Relaxed structures: CaMnCr4Se8

A uniaxial stress strained CaMnCr4Se8 along [111]. Positive strain is tensile. The atoms and the rest of the lattice relaxed, so that the only stress is the imposed one.

CaMnCr4Se8 (F-43m), spin-polarized, relaxed in HSE06:
{"group": "F-43m", "cell": {"a": 10.892}, "sites": [["Ca", "4a", 0, 0, 0], ["Cr", "16e", 0.1254, 0.1254, 0.6254], ["Mn", "4c", 0.25, 0.25, 0.25], ["Se", "16e", 0.1129, 0.1129, 0.3871], ["Se", "16e", 0.1434, 0.1434, 0.8566]]}

CaMnCr4Se8 (F-43m), spin-polarized, relaxed in HISS:
{"group": "F-43m", "cell": {"a": 10.884}, "sites": [["Ca", "4a", 0, 0, 0], ["Cr", "16e", 0.1254, 0.1254, 0.6254], ["Mn", "4c", 0.25, 0.25, 0.25], ["Se", "16e", 0.1128, 0.1128, 0.3872], ["Se", "16e", 0.1433, 0.1433, 0.8567]]}

CaMnCr4Se8 (F-43m), -1% uniaxial strain along [111], spin-polarized, relaxed in HSE06:
{"group": "R3m", "cell": {"a": 7.727, "c": 18.677}, "sites": [["Ca", "3a", 0, 0, 0.9979], ["Cr", "3a", 0, 0, 0.375], ["Cr", "9b", 0.0015, 0.5007, 0.8751], ["Mn", "3a", 0, 0, 0.7507], ["Se", "3a", 0, 0, 0.1427], ["Se", "3a", 0, 0, 0.6131], ["Se", "9b", 0.0319, 0.516, 0.1293], ["Se", "9b", 0.1917, 0.3833, 0.9525]]}

CaMnCr4Se8 (F-43m), -1% uniaxial strain along [111], spin-polarized, relaxed in PBEsol:
{"group": "R3m", "cell": {"a": 7.612, "c": 18.39}, "sites": [["Ca", "3a", 0, 0, 0.9974], ["Cr", "3a", 0, 0, 0.3752], ["Cr", "9b", 0.0015, 0.5008, 0.8751], ["Mn", "3a", 0, 0, 0.7508], ["Se", "3a", 0, 0, 0.1428], ["Se", "3a", 0, 0, 0.6142], ["Se", "9b", 0.0286, 0.5143, 0.129], ["Se", "9b", 0.1923, 0.3845, 0.9525]]}

CaMnCr4Se8 (F-43m), -1% uniaxial strain along [111], spin-polarized, relaxed in r2SCAN:
{"group": "R3m", "cell": {"a": 7.718, "c": 18.656}, "sites": [["Ca", "3a", 0, 0, 0.9976], ["Cr", "3a", 0, 0, 0.3749], ["Cr", "9b", 0.0019, 0.5009, 0.8751], ["Mn", "3a", 0, 0, 0.7507], ["Se", "3a", 0, 0, 0.1421], ["Se", "3a", 0, 0, 0.6141], ["Se", "9b", 0.0293, 0.5146, 0.129], ["Se", "9b", 0.1912, 0.3824, 0.9527]]}

CaMnCr4Se8 (F-43m), -1% uniaxial strain along [111], spin-polarized, relaxed in HISS:
{"group": "R3m", "cell": {"a": 7.72, "c": 18.662}, "sites": [["Ca", "3a", 0, 0, 0.9979], ["Cr", "3a", 0, 0, 0.375], ["Cr", "9b", 0.0016, 0.5008, 0.8751], ["Mn", "3a", 0, 0, 0.7507], ["Se", "3a", 0, 0, 0.1426], ["Se", "3a", 0, 0, 0.6129], ["Se", "9b", 0.0323, 0.5162, 0.1293], ["Se", "9b", 0.1915, 0.3831, 0.9525]]}

CaMnCr4Se8 (F-43m), -0.5% uniaxial strain along [111], spin-polarized, relaxed in HSE06:
{"group": "R3m", "cell": {"a": 7.714, "c": 18.772}, "sites": [["Ca", "3a", 0, 0, 0.0011], ["Cr", "3a", 0, 0, 0.6252], ["Cr", "9b", 0.1673, 0.3346, 0.4582], ["Mn", "3a", 0, 0, 0.2497], ["Se", "3a", 0, 0, 0.387], ["Se", "3a", 0, 0, 0.857], ["Se", "9b", 0.0495, 0.5248, 0.381], ["Se", "9b", 0.1827, 0.3654, 0.2042]]}

CaMnCr4Se8 (F-43m), -0.5% uniaxial strain along [111], spin-polarized, relaxed in PBEsol:
{"group": "R3m", "cell": {"a": 7.598, "c": 18.483}, "sites": [["Ca", "3a", 0, 0, 0.9987], ["Cr", "3a", 0, 0, 0.3749], ["Cr", "9b", 0.0012, 0.5006, 0.8751], ["Mn", "3a", 0, 0, 0.7504], ["Se", "3a", 0, 0, 0.1433], ["Se", "3a", 0, 0, 0.6142], ["Se", "9b", 0.0288, 0.5144, 0.1288], ["Se", "9b", 0.192, 0.3839, 0.9523]]}

CaMnCr4Se8 (F-43m), -0.5% uniaxial strain along [111], spin-polarized, relaxed in r2SCAN:
{"group": "R3m", "cell": {"a": 7.705, "c": 18.75}, "sites": [["Ca", "3a", 0, 0, 0.0012], ["Cr", "3a", 0, 0, 0.6253], ["Cr", "9b", 0.1675, 0.335, 0.4582], ["Mn", "3a", 0, 0, 0.2497], ["Se", "3a", 0, 0, 0.386], ["Se", "3a", 0, 0, 0.8574], ["Se", "9b", 0.0485, 0.5243, 0.3808], ["Se", "9b", 0.1814, 0.3628, 0.2045]]}

CaMnCr4Se8 (F-43m), -0.5% uniaxial strain along [111], spin-polarized, relaxed in HISS:
{"group": "R3m", "cell": {"a": 7.708, "c": 18.756}, "sites": [["Ca", "3a", 0, 0, 0.999], ["Cr", "3a", 0, 0, 0.3748], ["Cr", "9b", 0.0014, 0.5007, 0.8751], ["Mn", "3a", 0, 0, 0.7503], ["Se", "3a", 0, 0, 0.143], ["Se", "3a", 0, 0, 0.6128], ["Se", "9b", 0.0325, 0.5163, 0.1292], ["Se", "9b", 0.1913, 0.3827, 0.9524]]}

CaMnCr4Se8 (F-43m), +0.5% uniaxial strain along [111], spin-polarized, relaxed in HSE06:
{"group": "R3m", "cell": {"a": 7.69, "c": 18.96}, "sites": [["Ca", "3a", 0, 0, 0.999], ["Cr", "3a", 0, 0, 0.6256], ["Cr", "9b", 0.1671, 0.3343, 0.4582], ["Mn", "3a", 0, 0, 0.2503], ["Se", "3a", 0, 0, 0.3872], ["Se", "3a", 0, 0, 0.8562], ["Se", "9b", 0.0487, 0.5243, 0.3813], ["Se", "9b", 0.1829, 0.3657, 0.2044]]}

CaMnCr4Se8 (F-43m), +0.5% uniaxial strain along [111], spin-polarized, relaxed in PBEsol:
{"group": "R3m", "cell": {"a": 7.569, "c": 18.669}, "sites": [["Ca", "3a", 0, 0, 0.9988], ["Cr", "3a", 0, 0, 0.6256], ["Cr", "9b", 0.167, 0.334, 0.4582], ["Mn", "3a", 0, 0, 0.2504], ["Se", "3a", 0, 0, 0.3859], ["Se", "3a", 0, 0, 0.8558], ["Se", "9b", 0.0495, 0.5247, 0.3814], ["Se", "9b", 0.1813, 0.3626, 0.2049]]}

CaMnCr4Se8 (F-43m), +0.5% uniaxial strain along [111], spin-polarized, relaxed in r2SCAN:
{"group": "R3m", "cell": {"a": 7.679, "c": 18.938}, "sites": [["Ca", "3a", 0, 0, 0.0011], ["Cr", "3a", 0, 0, 0.3742], ["Cr", "9b", 0.0012, 0.5006, 0.8752], ["Mn", "3a", 0, 0, 0.7496], ["Se", "3a", 0, 0, 0.1434], ["Se", "3a", 0, 0, 0.6138], ["Se", "9b", 0.0297, 0.5149, 0.1286], ["Se", "9b", 0.1904, 0.3808, 0.9522]]}

CaMnCr4Se8 (F-43m), +0.5% uniaxial strain along [111], spin-polarized, relaxed in HISS:
{"group": "R3m", "cell": {"a": 7.684, "c": 18.945}, "sites": [["Ca", "3a", 0, 0, 0.999], ["Cr", "3a", 0, 0, 0.6256], ["Cr", "9b", 0.1672, 0.3343, 0.4582], ["Mn", "3a", 0, 0, 0.2503], ["Se", "3a", 0, 0, 0.3873], ["Se", "3a", 0, 0, 0.8563], ["Se", "9b", 0.0485, 0.5242, 0.3813], ["Se", "9b", 0.1831, 0.3661, 0.2044]]}

CaMnCr4Se8 (F-43m), +1% uniaxial strain along [111], spin-polarized, relaxed in HSE06:
{"group": "R3m", "cell": {"a": 7.677, "c": 19.055}, "sites": [["Ca", "3a", 0, 0, 0.998], ["Cr", "3a", 0, 0, 0.6258], ["Cr", "9b", 0.167, 0.3341, 0.4582], ["Mn", "3a", 0, 0, 0.2507], ["Se", "3a", 0, 0, 0.3872], ["Se", "3a", 0, 0, 0.8559], ["Se", "9b", 0.0483, 0.5241, 0.3814], ["Se", "9b", 0.1829, 0.3659, 0.2045]]}

CaMnCr4Se8 (F-43m), +1% uniaxial strain along [111], spin-polarized, relaxed in PBEsol:
{"group": "R3m", "cell": {"a": 7.555, "c": 18.762}, "sites": [["Ca", "3a", 0, 0, 0.0024], ["Cr", "3a", 0, 0, 0.3741], ["Cr", "9b", 0.0005, 0.5002, 0.8752], ["Mn", "3a", 0, 0, 0.7493], ["Se", "3a", 0, 0, 0.1446], ["Se", "3a", 0, 0, 0.614], ["Se", "9b", 0.0294, 0.5147, 0.1283], ["Se", "9b", 0.1911, 0.3822, 0.9517]]}

CaMnCr4Se8 (F-43m), +1% uniaxial strain along [111], spin-polarized, relaxed in r2SCAN:
{"group": "R3m", "cell": {"a": 7.666, "c": 19.032}, "sites": [["Ca", "3a", 0, 0, 0.9978], ["Cr", "3a", 0, 0, 0.626], ["Cr", "9b", 0.1672, 0.3344, 0.4581], ["Mn", "3a", 0, 0, 0.2507], ["Se", "3a", 0, 0, 0.3863], ["Se", "3a", 0, 0, 0.8562], ["Se", "9b", 0.047, 0.5235, 0.3813], ["Se", "9b", 0.1816, 0.3632, 0.2049]]}

CaMnCr4Se8 (F-43m), +1% uniaxial strain along [111], spin-polarized, relaxed in HISS:
{"group": "R3m", "cell": {"a": 7.672, "c": 19.039}, "sites": [["Ca", "3a", 0, 0, 0.002], ["Cr", "3a", 0, 0, 0.3742], ["Cr", "9b", 0.0009, 0.5004, 0.8752], ["Mn", "3a", 0, 0, 0.7493], ["Se", "3a", 0, 0, 0.144], ["Se", "3a", 0, 0, 0.6126], ["Se", "9b", 0.0329, 0.5165, 0.1288], ["Se", "9b", 0.1907, 0.3814, 0.9519]]}

CaMnCr4Se8 (F-43m), +1% uniaxial strain along [111], other dimensions held, spin-polarized, relaxed in HSE06:
{"group": "R3m", "cell": {"a": 7.702, "c": 19.055}, "sites": [["Ca", "3a", 0, 0, 0.9985], ["Cr", "3a", 0, 0, 0.6257], ["Cr", "9b", 0.1671, 0.3343, 0.4582], ["Mn", "3a", 0, 0, 0.2505], ["Se", "3a", 0, 0, 0.3873], ["Se", "3a", 0, 0, 0.856], ["Se", "9b", 0.0487, 0.5244, 0.3814], ["Se", "9b", 0.183, 0.3661, 0.2044]]}

CaMnCr4Se8 (F-43m), +1% uniaxial strain along [111], other dimensions held, spin-polarized, relaxed in PBEsol:
{"group": "R3m", "cell": {"a": 7.584, "c": 18.762}, "sites": [["Ca", "3a", 0, 0, 0.9983], ["Cr", "3a", 0, 0, 0.6258], ["Cr", "9b", 0.167, 0.3341, 0.4582], ["Mn", "3a", 0, 0, 0.2505], ["Se", "3a", 0, 0, 0.3861], ["Se", "3a", 0, 0, 0.8555], ["Se", "9b", 0.0495, 0.5248, 0.3815], ["Se", "9b", 0.1815, 0.363, 0.2049]]}

CaMnCr4Se8 (F-43m), +1% uniaxial strain along [111], other dimensions held, spin-polarized, relaxed in r2SCAN:
{"group": "R3m", "cell": {"a": 7.693, "c": 19.032}, "sites": [["Ca", "3a", 0, 0, 0.9984], ["Cr", "3a", 0, 0, 0.6259], ["Cr", "9b", 0.1673, 0.3346, 0.4581], ["Mn", "3a", 0, 0, 0.2505], ["Se", "3a", 0, 0, 0.3863], ["Se", "3a", 0, 0, 0.8563], ["Se", "9b", 0.0475, 0.5237, 0.3813], ["Se", "9b", 0.1817, 0.3634, 0.2048]]}

CaMnCr4Se8 (F-43m), +1% uniaxial strain along [111], other dimensions held, spin-polarized, relaxed in HISS:
{"group": "R3m", "cell": {"a": 7.696, "c": 19.039}, "sites": [["Ca", "3a", 0, 0, 0.9985], ["Cr", "3a", 0, 0, 0.6258], ["Cr", "9b", 0.1672, 0.3344, 0.4582], ["Mn", "3a", 0, 0, 0.2505], ["Se", "3a", 0, 0, 0.3875], ["Se", "3a", 0, 0, 0.8561], ["Se", "9b", 0.0485, 0.5242, 0.3814], ["Se", "9b", 0.1832, 0.3664, 0.2044]]}
